Relaxed crystal structures

SnB4S7 (Pmn21), relaxed in r2SCAN:
{"group": "Pmn2_1", "cell": {"a": 13.354, "b": 5.501, "c": 5.324}, "sites": [["Sn", "2a", 0, 0.1231, 0], ["B", "4b", 0.1255, 0.6624, 0.2742], ["B", "4b", 0.2485, 0.1706, 0.2949], ["S", "2a", 0, 0.8109, 0.3895], ["S", "4b", 0.1277, 0.3321, 0.3823], ["S", "4b", 0.128, 0.7092, 0.9178], ["S", "4b", 0.2388, 0.8371, 0.4182]]}

SrB4S7 (Pmn21), relaxed in r2SCAN:
{"group": "Pmn2_1", "cell": {"a": 13.227, "b": 5.511, "c": 5.322}, "sites": [["Sr", "2a", 0, 0.1919, 0.95], ["B", "4b", 0.1232, 0.6716, 0.3574], ["B", "4b", 0.248, 0.1755, 0.3764], ["S", "2a", 0, 0.8172, 0.4764], ["S", "4b", 0.1252, 0.337, 0.4513], ["S", "4b", 0.1259, 0.7137, 0.9988], ["S", "4b", 0.2392, 0.8418, 0.499]]}

BeB4S7 (C2), relaxed in r2SCAN:
{"group": "C2", "cell": {"a": 10.433, "b": 4.611, "c": 7.058, "beta": 96.36}, "sites": [["Be", "2a", 0, 0, 0], ["B", "4c", 0.2158, 0.4944, 0.1431], ["B", "4c", 0.1412, 0.0081, 0.429], ["S", "4c", 0.078, 0.265, 0.2237], ["S", "4c", 0.2801, 0.7416, 0.359], ["S", "2b", 0, 0.7926, 0.5], ["S", "4c", 0.8507, 0.7398, 0.0705]]}

BeGa4S7 (C2), relaxed in r2SCAN:
{"group": "C2", "cell": {"a": 11.45, "b": 5.245, "c": 8.217, "beta": 99.28}, "sites": [["Be", "2a", 0, 0, 0], ["Ga", "4c", 0.2135, 0.4942, 0.1379], ["Ga", "4c", 0.1345, -0.0127, 0.423], ["S", "4c", 0.0644, 0.2428, 0.2016], ["S", "4c", 0.2905, 0.7492, 0.3578], ["S", "2b", 0, 0.7334, 0.5], ["S", "4c", 0.8675, 0.7581, 0.0725]]}

BeAl4S7 (C2), relaxed in r2SCAN:
{"group": "C2", "cell": {"a": 11.44, "b": 5.242, "c": 8.211, "beta": 99.34}, "sites": [["Be", "2a", 0, 0, 0], ["Al", "4c", 0.2136, 0.494, 0.1381], ["Al", "4c", 0.1344, -0.0102, 0.4231], ["S", "4c", 0.0675, 0.2412, 0.2019], ["S", "4c", 0.2864, 0.7428, 0.3594], ["S", "2b", 0, 0.7435, 0.5], ["S", "4c", 0.8648, 0.7606, 0.0684]]}

BeB4S7 (Cc), relaxed in r2SCAN:
{"group": "Cc", "cell": {"a": 14.185, "b": 5.737, "c": 8.42, "beta": 92.17}, "sites": [["Be", "4a", 0, 0.3374, 0], ["B", "4a", 0.9284, 0.8593, 0.1379], ["B", "4a", 0.7863, 0.8399, 0.43], ["B", "4a", 0.7178, 0.3042, 0.5751], ["B", "4a", 0.5743, 0.3564, 0.8598], ["S", "4a", 0.1083, 0.3163, 0.174], ["S", "4a", 0.0339, 0.8405, 0.294], ["S", "4a", 0.969, 0.31, 0.4507], ["S", "4a", 0.8859, 0.8283, 0.5915], ["S", "4a", 0.8248, 0.3121, 0.73], ["S", "4a", 0.7401, 0.8601, 0.89], ["S", "4a", 0.6859, 0.3676, 0.0091]]}

ZnB4S7 (C2), relaxed in r2SCAN:
{"group": "C2", "cell": {"a": 10.852, "b": 4.693, "c": 7.067, "beta": 94.32}, "sites": [["Zn", "2a", 0, 0, 0], ["B", "4c", 0.2179, 0.4883, 0.1465], ["B", "4c", 0.1421, 0.0148, 0.4345], ["S", "4c", 0.084, 0.2787, 0.2404], ["S", "4c", 0.2785, 0.7373, 0.3573], ["S", "2b", 0, 0.8066, 0.5], ["S", "4c", 0.8415, 0.7184, 0.0718]]}

ZnGa4S7 (C2), relaxed in r2SCAN:
{"group": "C2", "cell": {"a": 11.88, "b": 5.272, "c": 8.218, "beta": 97.34}, "sites": [["Zn", "2a", 0, 0, 0], ["Ga", "4c", 0.2146, 0.4955, 0.1412], ["Ga", "4c", 0.1364, -0.0028, 0.4291], ["S", "4c", 0.0688, 0.2637, 0.2185], ["S", "4c", 0.2867, 0.7552, 0.3558], ["S", "2b", 0, 0.7505, 0.5], ["S", "4c", 0.8578, 0.7382, 0.0785]]}

MgAl4S7 (F-43m), relaxed in r2SCAN:
{"group": "F-43m", "cell": {"a": 10.418}, "sites": [["Mg", "4b", 0.5, 0.5, 0.5], ["Al", "16e", 0.1175, 0.1175, 0.1175], ["S", "24f", 0.2513, 0, 0], ["S", "4c", 0.25, 0.25, 0.25]]}

BeAl4S7 (Cc), relaxed in r2SCAN:
{"group": "Cc", "cell": {"a": 16.279, "b": 6.329, "c": 9.535, "beta": 93.87}, "sites": [["Be", "4a", 0, 0.3233, 0], ["Al", "4a", 0.9302, 0.8357, 0.1377], ["Al", "4a", 0.7888, 0.845, 0.4255], ["Al", "4a", 0.7137, 0.3154, 0.5623], ["Al", "4a", 0.5703, 0.3336, 0.8568], ["S", "4a", 0.1009, 0.3227, 0.1545], ["S", "4a", 0.0327, 0.8282, 0.3127], ["S", "4a", 0.9685, 0.3538, 0.4506], ["S", "4a", 0.8981, 0.8233, 0.5863], ["S", "4a", 0.8222, 0.3341, 0.7284], ["S", "4a", 0.7493, 0.8355, 0.8704], ["S", "4a", 0.6824, 0.338, 0.0143]]}

BeAl4S7 (C2/m), relaxed in r2SCAN:
{"group": "C2/m", "cell": {"a": 38.349, "b": 3.553, "c": 6.988, "beta": 117.1}, "sites": [["Be", "4i", 0.8924, 0, 0.4808], ["Al", "2a", 0, 0, 0], ["Al", "2c", 0, 0, 0.5], ["Al", "4i", 0.5741, 0, -0.0645], ["Al", "4i", 0.7055, 0, -0.2434], ["Al", "4i", 0.1809, 0, 0.2069], ["S", "4i", 0.0677, 0, 0.1571], ["S", "4i", 0.6413, 0, 0.0991], ["S", "4i", 0.2159, 0, 0.0177], ["S", "4i", 0.7837, 0, 0.4365], ["S", "4i", 0.498, 0, 0.2448], ["S", "4i", 0.9323, 0, 0.3185], ["S", "4i", 0.3632, 0, 0.4086]]}
